Relaxed structures: Fm-3m Al(100) on P4/mmm CoPt(001)

8 cells of Al(100) on 9 of CoPt(001), with [010] along [100]; the film is strained by +0.8% and +0.8% in the plane and −0.7% along its normal. The learned potential PET-MAD placed the film on the substrate, for up to three pairs of terminations. DFT then relaxed up to 6 Å on each side of the interface, with the rest of the substrate held and the rest of the film rigid, and the same atoms of each slab alone.

The interface (Al48Co36Pt36), relaxed in r2SCAN+rVV10:
120
Lattice="8.0157 0 0 0 8.0157 0 0 0 38.4" pbc="T T F"
Pt 1.336 1.336 6.789
Pt 4.008 1.336 6.789
Pt 6.68 1.336 6.789
Pt 1.336 4.008 6.789
Pt 4.008 4.008 6.789
Pt 6.68 4.008 6.789
Pt 1.336 6.68 6.789
Pt 4.008 6.68 6.789
Pt 6.68 6.68 6.789
Co 0 0 8.644
Co 2.672 0 8.644
Co 5.344 0 8.644
Co 0 2.672 8.644
Co 2.672 2.672 8.644
Co 5.344 2.672 8.644
Co 0 5.344 8.644
Co 2.672 5.344 8.644
Co 5.344 5.344 8.644
Pt 1.336 1.336 10.5
Pt 4.008 1.336 10.5
Pt 6.68 1.336 10.5
Pt 1.336 4.008 10.5
Pt 4.008 4.008 10.5
Pt 6.68 4.008 10.5
Pt 1.336 6.68 10.5
Pt 4.008 6.68 10.5
Pt 6.68 6.68 10.5
Co 0 0 12.356
Co 2.672 0 12.356
Co 5.344 0 12.356
Co 0 2.672 12.356
Co 2.672 2.672 12.356
Co 5.344 2.672 12.356
Co 0 5.344 12.356
Co 2.672 5.344 12.356
Co 5.344 5.344 12.356
Pt 1.336 1.336 14.211
Pt 4.008 1.336 14.211
Pt 6.68 1.336 14.211
Pt 1.336 4.008 14.211
Pt 4.008 4.008 14.211
Pt 6.68 4.008 14.211
Pt 1.336 6.68 14.211
Pt 4.008 6.68 14.211
Pt 6.68 6.68 14.211
Co 2.651 2.693 16.031
Co 5.364 2.692 16.032
Co 2.651 7.995 16.032
Co 5.364 7.995 16.032
Co -0.001 2.704 16.054
Co 0 5.344 16.06
Co 2.639 5.344 16.054
Co 5.377 5.344 16.055
Co -0.001 7.983 16.055
Pt 1.34 1.337 17.849
Pt 4.008 1.336 17.845
Pt 4.007 4.004 17.848
Pt 6.675 1.337 17.851
Pt 4.007 6.684 17.85
Pt 1.324 4.02 17.968
Pt 6.691 4.02 17.969
Pt 1.324 6.668 17.969
Pt 6.691 6.668 17.97
Co 2.689 0.021 19.678
Co 5.324 0.019 19.679
Co 0.001 0.094 19.7
Co 0.001 2.58 19.7
Co 2.692 2.654 19.677
Co 5.322 2.655 19.677
Co 2.765 5.343 19.7
Co 5.25 5.343 19.7
Co 8.013 5.346 19.918
Al 1.706 1.341 21.483
Al 6.3 1.341 21.485
Al 4.004 3.637 21.485
Al 4.004 7.062 21.486
Al 8.009 3.46 21.846
Al 1.886 5.352 21.846
Al 6.119 5.352 21.849
Al 8.009 7.242 21.849
Al 4.001 1.346 23.445
Al 2.048 3.298 23.644
Al 5.954 3.297 23.644
Al 2.049 7.408 23.644
Al 5.953 7.409 23.644
Al 8.009 1.345 23.713
Al 4.001 5.353 23.713
Al 8.009 5.353 23.85
Al 2.015 1.347 25.633
Al 5.985 1.347 25.633
Al 4 3.332 25.633
Al 4 7.377 25.633
Al 8.008 3.335 25.667
Al 2.011 5.355 25.667
Al 5.989 5.355 25.666
Al 8.008 7.373 25.666
Al 4 1.347 27.705
Al 8.008 1.347 27.705
Al 1.996 3.351 27.705
Al 6.004 3.351 27.705
Al 4 5.355 27.705
Al 8.008 5.355 27.705
Al 1.996 7.359 27.705
Al 6.004 7.359 27.705
Al 1.997 1.346 29.706
Al 6.005 1.346 29.706
Al 4 3.35 29.706
Al 8.008 3.35 29.706
Al 1.997 5.354 29.706
Al 6.005 5.354 29.706
Al 4 7.358 29.706
Al 8.008 7.358 29.706
Al 4.002 1.345 31.724
Al 8.009 1.345 31.724
Al 1.998 3.349 31.724
Al 6.005 3.349 31.724
Al 4.002 5.353 31.724
Al 8.009 5.353 31.724
Al 1.998 7.356 31.724
Al 6.005 7.356 31.724

The strained slab of Fm-3m Al(100) alone (Al48), relaxed in r2SCAN+rVV10:
48
Lattice="8.0157 0 0 0 8.0157 0 0 0 24" pbc="T T F"
Al 1.994 1.352 6.92
Al 6.002 1.352 6.92
Al 3.998 3.356 6.92
Al 8.005 3.356 6.92
Al 1.994 5.36 6.92
Al 6.002 5.36 6.92
Al 3.998 7.364 6.92
Al 8.005 7.364 6.92
Al 3.998 1.352 8.921
Al 8.005 1.352 8.921
Al 1.994 3.356 8.921
Al 6.002 3.356 8.921
Al 3.998 5.36 8.921
Al 8.005 5.36 8.922
Al 1.994 7.364 8.921
Al 6.002 7.364 8.921
Al 1.994 1.352 10.916
Al 6.001 1.352 10.916
Al 3.997 3.356 10.916
Al 8.005 3.356 10.916
Al 1.993 5.36 10.916
Al 6.001 5.36 10.916
Al 3.997 7.364 10.916
Al 8.005 7.364 10.916
Al 3.997 1.352 13.003
Al 8.005 1.352 13.003
Al 1.993 3.356 13.003
Al 6.001 3.356 13.003
Al 3.997 5.36 13.003
Al 8.005 5.36 13.003
Al 1.993 7.364 13.003
Al 6.001 7.364 13.003
Al 1.993 1.351 15.004
Al 6.001 1.351 15.004
Al 3.997 3.355 15.004
Al 8.005 3.355 15.004
Al 1.993 5.359 15.004
Al 6.001 5.359 15.004
Al 3.997 7.363 15.004
Al 8.005 7.363 15.004
Al 3.998 1.35 17.022
Al 8.006 1.35 17.022
Al 1.994 3.354 17.022
Al 6.002 3.354 17.022
Al 3.998 5.358 17.022
Al 8.006 5.358 17.022
Al 1.994 7.362 17.022
Al 6.002 7.362 17.022

The interface (Al48Co36Pt36), relaxed in r2SCAN+rVV10:
120
Lattice="8.0157 0 0 0 8.0157 0 0 0 38.4" pbc="T T F"
Co 0 0 6.731
Co 2.672 0 6.731
Co 5.344 0 6.731
Co 0 2.672 6.731
Co 2.672 2.672 6.731
Co 5.344 2.672 6.731
Co 0 5.344 6.731
Co 2.672 5.344 6.731
Co 5.344 5.344 6.731
Pt 1.336 1.336 8.587
Pt 4.008 1.336 8.587
Pt 6.68 1.336 8.587
Pt 1.336 4.008 8.587
Pt 4.008 4.008 8.587
Pt 6.68 4.008 8.587
Pt 1.336 6.68 8.587
Pt 4.008 6.68 8.587
Pt 6.68 6.68 8.587
Co 0 0 10.443
Co 2.672 0 10.443
Co 5.344 0 10.443
Co 0 2.672 10.443
Co 2.672 2.672 10.443
Co 5.344 2.672 10.443
Co 0 5.344 10.443
Co 2.672 5.344 10.443
Co 5.344 5.344 10.443
Pt 1.336 1.336 12.298
Pt 4.008 1.336 12.298
Pt 6.68 1.336 12.298
Pt 1.336 4.008 12.298
Pt 4.008 4.008 12.298
Pt 6.68 4.008 12.298
Pt 1.336 6.68 12.298
Pt 4.008 6.68 12.298
Pt 6.68 6.68 12.298
Co 0 0 14.154
Co 2.672 0 14.154
Co 5.344 0 14.154
Co 0 2.672 14.154
Co 2.672 2.672 14.154
Co 5.344 2.672 14.154
Co 0 5.344 14.154
Co 2.672 5.344 14.154
Co 5.344 5.344 14.154
Pt 1.327 1.335 15.987
Pt 4.015 1.335 15.986
Pt 6.679 1.335 15.99
Pt 1.332 4.003 16.004
Pt 4.011 4.003 16.003
Pt 6.679 3.999 15.987
Pt 1.331 6.683 16.003
Pt 4.011 6.683 16.003
Pt 6.679 6.687 15.986
Co 2.671 0.036 17.814
Co 2.671 2.63 17.812
Co 2.672 5.345 17.822
Co 5.381 5.343 17.814
Co 7.975 5.343 17.812
Co 5.393 0.048 17.878
Co 7.964 0.048 17.878
Co 5.393 2.619 17.878
Co 7.963 2.618 17.878
Pt 1.331 4.002 19.585
Pt 4.009 4.002 19.588
Pt 1.33 6.681 19.591
Pt 4.01 6.682 19.595
Pt 1.342 1.334 19.682
Pt 3.995 1.334 19.678
Pt 6.678 4.013 19.683
Pt 6.678 6.665 19.678
Pt 6.675 1.329 20.22
Al 2.664 3.077 21.468
Al 0.406 5.332 21.469
Al 4.916 5.333 21.477
Al 2.663 7.577 21.483
Al 0.557 1.321 21.951
Al 4.767 1.319 21.95
Al 6.668 3.223 21.95
Al 6.669 7.438 21.951
Al 2.659 5.327 23.505
Al 2.66 1.321 23.748
Al 0.711 3.379 23.705
Al 4.608 3.379 23.705
Al 6.668 5.328 23.748
Al 0.71 7.276 23.707
Al 4.609 7.276 23.707
Al 6.668 1.321 23.956
Al 0.675 1.319 25.742
Al 4.642 1.319 25.742
Al 2.658 3.34 25.691
Al 6.666 3.343 25.742
Al 0.672 5.327 25.691
Al 4.644 5.327 25.691
Al 2.659 7.313 25.692
Al 6.666 7.311 25.743
Al 2.658 1.319 27.77
Al 6.666 1.319 27.77
Al 0.654 3.322 27.77
Al 4.662 3.322 27.77
Al 2.658 5.326 27.77
Al 6.666 5.326 27.77
Al 0.654 7.33 27.77
Al 4.662 7.33 27.77
Al 0.655 1.317 29.771
Al 4.662 1.317 29.771
Al 2.658 3.321 29.771
Al 6.666 3.321 29.771
Al 0.655 5.325 29.771
Al 4.662 5.325 29.771
Al 2.658 7.329 29.771
Al 6.666 7.329 29.771
Al 2.659 1.316 31.789
Al 6.667 1.316 31.789
Al 0.655 3.32 31.789
Al 4.663 3.32 31.789
Al 2.659 5.324 31.789
Al 6.667 5.324 31.789
Al 0.655 7.328 31.789
Al 4.663 7.328 31.789
